Relaxed structures: F-43m GaSb(110) on P21/m HfS3(001)

3 cells of GaSb(110) on 4 of HfS3(001), with [1-1-2] along [010]; the film is strained by −3.7% and −4.0% in the plane and +2.7% along its normal. The learned potential PET-MAD placed the film on the substrate, for up to three pairs of terminations. DFT then relaxed up to 6 Å on each side of the interface, with the rest of the substrate held and the rest of the film rigid, and the same atoms of each slab alone.

The interface (33 Ga, 24 Hf, 72 S and 33 Sb atoms), relaxed in r2SCAN+rVV10:
162
Lattice="7.1818 0 0 0 10.1914 0 0 0 64" pbc="T T F"
S 0.893 1.917 7.113
S 4.484 1.917 7.113
S 0.899 4.937 7.103
S 4.49 4.937 7.103
S 0.893 7.012 7.113
S 4.484 7.012 7.113
S 0.899 10.032 7.103
S 4.49 10.032 7.103
Hf 2.691 0.877 8.662
Hf 6.282 0.877 8.662
Hf 2.691 5.973 8.662
Hf 6.282 5.973 8.662
S 2.692 3.425 9.563
S 6.283 3.425 9.563
S 2.692 8.521 9.563
S 6.283 8.521 9.563
S 0.897 0.874 10.511
S 4.488 0.874 10.511
S 0.897 5.97 10.511
S 4.488 5.97 10.511
Hf 0.898 3.423 11.408
Hf 4.489 3.423 11.408
Hf 0.898 8.519 11.408
Hf 4.489 8.519 11.408
S 2.693 2.38 12.953
S 6.284 2.38 12.953
S 2.693 4.452 12.969
S 6.284 4.452 12.969
S 2.693 7.475 12.953
S 6.284 7.475 12.953
S 2.693 9.548 12.969
S 6.284 9.548 12.969
S 0.898 1.025 16.011
S 4.489 1.025 16.011
S 0.898 3.098 16.026
S 4.489 3.098 16.026
S 0.898 6.12 16.011
S 4.489 6.12 16.011
S 0.898 8.193 16.026
S 4.489 8.193 16.026
Hf 2.693 2.054 17.572
Hf 6.284 2.054 17.572
Hf 2.693 7.149 17.572
Hf 6.284 7.149 17.572
S 2.693 4.603 18.473
S 6.284 4.603 18.473
S 2.693 9.698 18.473
S 6.284 9.698 18.473
S 0.898 2.053 19.425
S 4.489 2.053 19.425
S 0.898 7.149 19.425
S 4.489 7.149 19.425
Hf 0.898 4.602 20.326
Hf 4.489 4.602 20.326
Hf 0.898 9.698 20.326
Hf 4.489 9.698 20.326
S 2.693 0.535 21.887
S 6.284 0.535 21.887
S 2.693 3.558 21.872
S 6.284 3.558 21.872
S 2.693 5.631 21.887
S 6.284 5.631 21.887
S 2.693 8.654 21.872
S 6.284 8.654 21.872
S 0.898 2.203 24.93
S 4.489 2.203 24.93
S 0.898 4.276 24.945
S 4.489 4.276 24.945
S 0.898 7.299 24.93
S 4.489 7.299 24.93
S 0.898 9.372 24.945
S 4.489 9.372 24.945
Hf 2.693 3.232 26.49
Hf 6.284 3.232 26.49
Hf 2.693 8.328 26.49
Hf 6.284 8.328 26.49
S 2.693 0.682 27.398
S 6.285 0.689 27.398
S 2.691 5.773 27.384
S 6.285 5.788 27.386
S 0.901 3.232 28.347
S 4.485 3.231 28.346
S 0.894 8.329 28.346
S 4.493 8.33 28.345
Hf 0.9 5.78 29.243
Hf 4.486 5.782 29.237
Hf 0.897 0.686 29.257
Hf 4.491 0.684 29.257
S 6.272 4.695 30.722
S 2.702 6.872 30.712
S 6.28 1.7 30.84
S 2.695 1.751 30.792
S 6.287 9.811 30.79
S 2.694 9.86 30.838
S 2.688 4.798 30.872
S 6.289 6.77 30.869
Sb 4.354 0.702 34.1
Sb 6.789 4.075 34.113
Sb 1.956 7.505 34.12
Ga 4.484 3.167 34.872
Ga 6.858 6.548 34.875
Ga 2.073 9.969 34.892
Ga 5.255 0.051 36.521
Ga 0.475 3.454 36.549
Ga 2.854 6.849 36.536
Sb 0.543 0.857 36.689
Sb 2.951 4.25 36.674
Sb 5.329 7.643 36.671
Sb 4.171 0.83 38.814
Sb 6.564 4.236 38.826
Sb 1.772 7.626 38.823
Ga 1.714 0.021 38.883
Ga 4.108 3.419 38.88
Ga 6.495 6.823 38.876
Ga 5.289 0.033 41.071
Sb 0.556 0.848 41.07
Ga 0.501 3.43 41.071
Sb 2.95 4.245 41.07
Ga 2.895 6.827 41.071
Sb 5.344 7.642 41.07
Ga 1.698 0.033 43.289
Sb 4.147 0.848 43.288
Ga 4.092 3.43 43.289
Sb 6.541 4.245 43.288
Ga 6.486 6.827 43.289
Sb 1.754 7.642 43.288
Ga 5.289 0.033 45.507
Sb 0.556 0.848 45.507
Ga 0.501 3.43 45.507
Sb 2.95 4.245 45.507
Ga 2.895 6.827 45.507
Sb 5.344 7.642 45.507
Ga 1.698 0.033 47.725
Sb 4.147 0.848 47.725
Ga 4.092 3.43 47.725
Sb 6.541 4.245 47.725
Ga 6.486 6.827 47.725
Sb 1.754 7.642 47.725
Ga 5.289 0.033 49.943
Sb 0.556 0.848 49.943
Ga 0.501 3.43 49.943
Sb 2.95 4.245 49.943
Ga 2.895 6.827 49.943
Sb 5.344 7.642 49.943
Ga 1.714 0.024 52.131
Ga 4.108 3.421 52.131
Ga 6.502 6.818 52.131
Sb 4.17 0.834 52.189
Sb 6.564 4.231 52.189
Sb 1.776 7.628 52.189
Sb 0.554 0.849 54.325
Sb 2.949 4.246 54.325
Sb 5.342 7.644 54.325
Ga 5.265 0.05 54.494
Ga 0.478 3.448 54.494
Ga 2.872 6.845 54.494
Ga 4.488 3.146 56.096
Ga 6.882 6.543 56.096
Ga 2.094 9.94 56.096
Sb 4.352 0.7 56.914
Sb 6.746 4.097 56.914
Sb 1.958 7.494 56.914

The strained slab of F-43m GaSb(110) alone (33 Ga and 33 Sb atoms), relaxed in r2SCAN+rVV10:
66
Lattice="7.1818 0 0 0 10.1914 0 0 0 35.84" pbc="T T F"
Sb 4.362 0.704 6.509
Sb 6.756 4.101 6.509
Sb 1.968 7.498 6.509
Ga 4.486 3.159 7.315
Ga 6.881 6.556 7.315
Ga 2.092 9.953 7.314
Ga 5.261 0.05 8.934
Ga 0.473 3.448 8.934
Ga 2.867 6.845 8.934
Sb 0.552 0.851 9.102
Sb 2.946 4.248 9.102
Sb 5.339 7.645 9.102
Sb 4.175 0.831 11.229
Sb 6.568 4.229 11.229
Sb 1.781 7.626 11.229
Ga 1.717 0.022 11.3
Ga 4.111 3.419 11.3
Ga 6.505 6.816 11.3
Ga 5.291 0.034 13.484
Sb 0.558 0.849 13.483
Ga 0.503 3.431 13.484
Sb 2.952 4.246 13.483
Ga 2.897 6.828 13.484
Sb 5.346 7.643 13.483
Ga 1.7 0.034 15.702
Sb 4.149 0.849 15.702
Ga 4.094 3.431 15.702
Sb 6.543 4.246 15.702
Ga 6.488 6.828 15.702
Sb 1.755 7.643 15.702
Ga 5.291 0.034 17.92
Sb 0.558 0.849 17.92
Ga 0.503 3.431 17.92
Sb 2.952 4.246 17.92
Ga 2.897 6.828 17.92
Sb 5.346 7.643 17.92
Ga 1.7 0.034 20.138
Sb 4.149 0.849 20.138
Ga 4.094 3.431 20.138
Sb 6.543 4.246 20.138
Ga 6.488 6.828 20.138
Sb 1.755 7.643 20.138
Ga 5.291 0.034 22.357
Sb 0.558 0.849 22.356
Ga 0.503 3.431 22.357
Sb 2.952 4.246 22.356
Ga 2.897 6.828 22.357
Sb 5.346 7.643 22.356
Ga 1.716 0.025 24.544
Ga 4.11 3.422 24.544
Ga 6.504 6.819 24.544
Sb 4.171 0.834 24.602
Sb 6.565 4.231 24.602
Sb 1.777 7.629 24.602
Sb 0.556 0.85 26.738
Sb 2.95 4.247 26.738
Sb 5.344 7.644 26.738
Ga 5.267 0.051 26.907
Ga 0.479 3.448 26.907
Ga 2.873 6.846 26.907
Ga 4.489 3.147 28.51
Ga 6.883 6.544 28.51
Ga 2.095 9.941 28.51
Sb 4.353 0.701 29.327
Sb 6.747 4.098 29.327
Sb 1.96 7.495 29.327
